Relaxed crystal structures

Mo3Hg (Pm-3n), relaxed in r2SCAN:
{"group": "Pm-3n", "cell": {"a": 5.081}, "sites": [["Mo", "6c", 0.25, 0, 0.5], ["Hg", "2a", 0, 0, 0]]}

Mn3Si (Pm-3n), no spin, relaxed in r2SCAN:
{"group": "Pm-3n", "cell": {"a": 4.397}, "sites": [["Mn", "6c", 0.25, 0, 0.5], ["Si", "2a", 0, 0, 0]]}

Rh3Zn (Pm-3n), relaxed in r2SCAN:
{"group": "Pm-3n", "cell": {"a": 4.839}, "sites": [["Rh", "6c", 0.25, 0, 0.5], ["Zn", "2a", 0, 0, 0]]}

V3Mn (Pm-3n), relaxed in r2SCAN:
{"group": "Pm-3n", "cell": {"a": 4.709}, "sites": [["V", "6c", 0.25, 0, 0.5], ["Mn", "2a", 0, 0, 0]]}
